Relaxed structures from a DFT study of Mg substituting for Mo at the (112)[1-10] symmetric tilt grain boundary in C11b MoSi2

They can include metastable forms and reference structures, such as a clean host or a free molecule. Learned potentials proposed many of the starting structures, and made any amorphous part.

A bicrystal and its third vector (MgMo55Si112), relaxed in r2SCAN:
168
Lattice="9.056 0 0 4.528 9.0347 0 0 0 28.2863" pbc="T T T"
Mo 1.132 0.515 0
Mo 5.66 0.515 0
Mo 5.66 5.033 0
Mo 10.188 5.033 0
Si 3.396 4.014 1.13
Si 7.924 4.014 1.13
Si 7.924 8.53 1.13
Si 12.452 8.531 1.13
Si 5.66 2.733 1.343
Si 10.188 2.733 1.343
Si 5.66 7.25 1.343
Si 10.188 7.25 1.343
Mo 3.396 1.691 2.199
Mo 7.924 1.691 2.2
Mo 3.396 6.209 2.199
Mo 7.924 6.209 2.2
Si 1.132 0.556 2.747
Si 5.66 0.556 2.747
Si 5.66 5.074 2.747
Si 10.188 5.074 2.747
Si 3.396 3.954 3.555
Si 7.924 3.953 3.557
Si 7.924 8.471 3.555
Si 12.452 8.471 3.556
Mo 5.659 2.818 4.088
Mo 10.188 2.818 4.088
Mo 5.66 7.335 4.089
Mo 10.188 7.335 4.089
Si 3.396 1.697 4.74
Si 7.924 1.698 4.744
Si 3.396 6.216 4.743
Si 7.923 6.215 4.744
Si 1.131 0.549 5.414
Si 5.66 0.549 5.414
Si 5.66 5.066 5.413
Si 10.187 5.066 5.413
Mo 3.395 3.95 6.084
Mo 7.923 3.95 6.087
Mo 7.923 8.466 6.085
Mo 12.451 8.468 6.086
Si 5.66 2.828 6.704
Si 10.187 2.828 6.704
Si 5.659 7.347 6.705
Si 10.187 7.347 6.705
Si 3.395 1.677 7.386
Si 7.923 1.682 7.404
Si 3.395 6.201 7.392
Si 7.923 6.198 7.398
Mo 1.131 0.559 8.011
Mo 5.659 0.559 8.011
Mo 5.659 5.078 8.008
Mo 10.187 5.077 8.008
Si 3.395 3.964 8.687
Si 7.923 3.964 8.696
Si 7.923 8.477 8.691
Si 12.451 8.481 8.696
Si 5.659 2.811 9.353
Si 10.187 2.811 9.353
Si 5.661 7.329 9.358
Si 10.185 7.329 9.358
Mo 3.395 1.679 9.997
Mo 7.923 1.688 10.013
Mo 3.395 6.207 9.997
Mo 7.923 6.212 10.005
Si 1.127 0.549 10.562
Si 5.664 0.549 10.562
Si 5.67 5.071 10.563
Si 10.177 5.071 10.563
Si 3.395 3.95 11.316
Si 7.923 3.963 11.377
Si 7.923 8.453 11.359
Si 12.451 8.47 11.384
Mo 5.668 2.807 11.87
Mo 10.178 2.807 11.87
Mo 5.666 7.334 11.9
Mo 10.18 7.334 11.9
Si 3.395 1.712 12.631
Si 3.395 6.304 12.701
Si 7.923 1.763 12.783
Si 7.923 6.28 12.777
Si 1.142 0.5 13.008
Si 5.648 0.5 13.008
Si 5.699 5.018 13.02
Si 10.146 5.018 13.02
Mg 3.394 3.896 14.143
Mo 7.923 3.955 14.143
Mo 7.923 8.498 14.143
Mo 12.451 8.491 14.143
Si 1.142 0.5 15.278
Si 5.648 0.5 15.278
Si 5.699 5.018 15.267
Si 10.146 5.018 15.266
Si 7.923 1.763 15.503
Si 7.923 6.28 15.51
Si 3.395 6.304 15.585
Si 3.395 1.712 15.655
Mo 5.668 2.807 16.416
Mo 10.178 2.807 16.416
Mo 5.666 7.334 16.386
Mo 10.18 7.334 16.386
Si 7.923 3.963 16.909
Si 7.923 8.453 16.927
Si 12.451 8.47 16.902
Si 3.395 3.95 16.97
Si 1.127 0.549 17.724
Si 5.664 0.549 17.724
Si 5.67 5.071 17.723
Si 10.177 5.071 17.723
Mo 3.395 1.679 18.289
Mo 7.923 1.688 18.273
Mo 3.395 6.207 18.289
Mo 7.923 6.212 18.281
Si 5.659 2.811 18.934
Si 10.187 2.811 18.934
Si 5.661 7.329 18.929
Si 10.186 7.329 18.929
Si 3.395 3.964 19.599
Si 7.923 3.964 19.591
Si 7.923 8.477 19.596
Si 12.451 8.481 19.59
Mo 1.131 0.559 20.276
Mo 5.659 0.559 20.276
Mo 5.659 5.078 20.278
Mo 10.188 5.077 20.278
Si 3.395 1.677 20.9
Si 7.923 1.682 20.883
Si 3.395 6.201 20.894
Si 7.923 6.198 20.888
Si 5.66 2.828 21.583
Si 10.187 2.828 21.583
Si 5.66 7.346 21.582
Si 10.187 7.346 21.582
Mo 3.395 3.949 22.202
Mo 7.923 3.949 22.199
Mo 7.923 8.467 22.201
Mo 12.451 8.468 22.2
Si 1.131 0.549 22.872
Si 5.66 0.549 22.872
Si 5.66 5.066 22.873
Si 10.187 5.066 22.873
Si 3.396 1.697 23.546
Si 7.923 1.698 23.542
Si 3.395 6.216 23.543
Si 7.923 6.215 23.542
Mo 5.659 2.818 24.198
Mo 10.188 2.818 24.198
Mo 5.66 7.335 24.197
Mo 10.188 7.335 24.197
Si 3.396 3.954 24.731
Si 7.924 3.954 24.729
Si 7.924 8.471 24.731
Si 12.452 8.471 24.73
Si 1.132 0.556 25.539
Si 5.66 0.556 25.539
Si 5.66 5.074 25.539
Si 10.188 5.074 25.539
Mo 3.396 1.691 26.087
Mo 7.924 1.691 26.086
Mo 3.396 6.209 26.087
Mo 7.924 6.209 26.086
Si 5.66 2.733 26.943
Si 10.188 2.733 26.943
Si 5.66 7.25 26.943
Si 10.188 7.25 26.943
Si 3.396 4.014 27.156
Si 7.924 4.014 27.156
Si 7.924 8.53 27.156
Si 12.452 8.531 27.156

A bicrystal and its third vector (MgMo27Si56), relaxed in r2SCAN:
84
Lattice="4.528 4.5174 -0.0002 -4.528 4.5174 0.0001 -0.0011 -0.0003 28.3996" pbc="T T T"
Mo -3.396 5.037 0.002
Mo 1.133 5.037 0.002
Si -1.131 4.019 1.132
Si 3.397 4.019 1.132
Si 1.133 2.738 1.346
Si 1.133 7.255 1.346
Mo -1.131 1.697 2.201
Mo -1.131 6.214 2.201
Si -3.395 5.079 2.749
Si 1.133 5.08 2.75
Si -1.13 3.959 3.558
Si 3.398 3.959 3.558
Mo 1.134 2.823 4.09
Mo 1.134 7.341 4.09
Si -1.13 1.703 4.744
Si -1.13 6.221 4.743
Si -3.394 5.073 5.417
Si 1.134 5.072 5.417
Mo -1.13 3.956 6.088
Mo 3.398 3.956 6.086
Si 1.134 2.835 6.706
Si 1.134 7.352 6.706
Si -1.13 1.688 7.398
Si -1.13 6.202 7.39
Mo -3.395 5.083 8.012
Mo 1.136 5.083 8.012
Si -1.13 3.971 8.695
Si 3.398 3.969 8.694
Si 1.138 2.817 9.356
Si 1.13 7.335 9.356
Mo -1.13 1.698 10.008
Mo -1.13 6.205 10.001
Si -3.395 5.074 10.583
Si 1.135 5.074 10.583
Si 3.398 3.959 11.333
Si -1.131 3.951 11.387
Mo 1.139 2.819 11.881
Mo 1.129 7.336 11.881
Si -1.131 6.223 12.621
Si -1.131 1.786 12.717
Si -3.336 5.035 13.066
Si 1.072 5.035 13.065
Mo -1.133 3.92 14.201
Mg 3.394 3.881 14.201
Si -3.339 5.033 15.337
Si 1.07 5.034 15.337
Si -1.135 1.785 15.685
Si -1.134 6.221 15.781
Mo 1.134 2.817 16.521
Mo 1.124 7.334 16.522
Si -1.135 3.949 17.017
Si 3.393 3.957 17.069
Si -3.401 5.071 17.82
Si 1.13 5.071 17.82
Mo -1.135 1.696 18.396
Mo -1.135 6.202 18.402
Si 1.133 2.815 19.046
Si 1.125 7.332 19.047
Si -1.135 3.968 19.708
Si 3.393 3.966 19.709
Mo -3.401 5.08 20.391
Mo 1.131 5.08 20.39
Si -1.135 1.686 21.005
Si -1.135 6.199 21.013
Si 1.129 2.833 21.697
Si 1.129 7.35 21.697
Mo -1.135 3.953 22.315
Mo 3.393 3.954 22.316
Si -3.399 5.07 22.985
Si 1.129 5.07 22.985
Si -1.135 1.701 23.659
Si -1.135 6.219 23.659
Mo 1.129 2.821 24.313
Mo 1.129 7.338 24.313
Si -1.135 3.957 24.845
Si 3.393 3.957 24.844
Si -3.399 5.078 25.653
Si 1.13 5.078 25.653
Mo -1.135 1.695 26.202
Mo -1.135 6.212 26.202
Si 1.13 2.737 27.057
Si 1.13 7.254 27.057
Si -1.134 4.017 27.271
Si 3.394 4.017 27.27

A bicrystal and its third vector (MgMo13Si28), relaxed in r2SCAN:
42
Lattice="4.528 0 -0.0013 0 4.5174 0.0003 -0.0082 0.0016 28.7092" pbc="T T T"
Mo 1.131 0.515 0.001
Si 3.396 4.013 1.13
Si 1.132 2.733 1.344
Mo 3.397 1.691 2.2
Si 1.133 0.559 2.748
Si 3.397 3.954 3.557
Mo 1.133 2.82 4.091
Si 3.398 1.7 4.739
Si 1.134 0.552 5.418
Mo 3.398 3.953 6.089
Si 1.134 2.836 6.704
Si 3.398 1.682 7.381
Mo 1.134 0.567 8.018
Si 3.398 3.972 8.692
Si 1.134 2.82 9.357
Mo 3.397 1.691 10.007
Si 1.134 0.563 10.608
Si 3.397 3.947 11.34
Mo 1.133 2.836 11.891
Si 3.397 1.71 12.577
Si 1.131 0.558 13.159
Mg 3.394 3.816 14.355
Si 1.125 0.561 15.551
Si 3.38 1.714 16.134
Mo 1.113 2.84 16.819
Si 3.377 3.951 17.37
Si 1.112 0.567 18.102
Mo 3.377 1.695 18.704
Si 1.112 2.823 19.353
Si 3.376 3.976 20.018
Mo 1.112 0.571 20.692
Si 3.376 1.685 21.329
Si 1.111 2.839 22.006
Mo 3.375 3.957 22.622
Si 1.111 0.555 23.292
Si 3.375 1.703 23.971
Mo 1.111 2.822 24.619
Si 3.375 3.957 25.154
Si 1.112 0.562 25.963
Mo 3.375 1.693 26.51
Si 1.112 2.736 27.366
Si 3.377 4.016 27.58
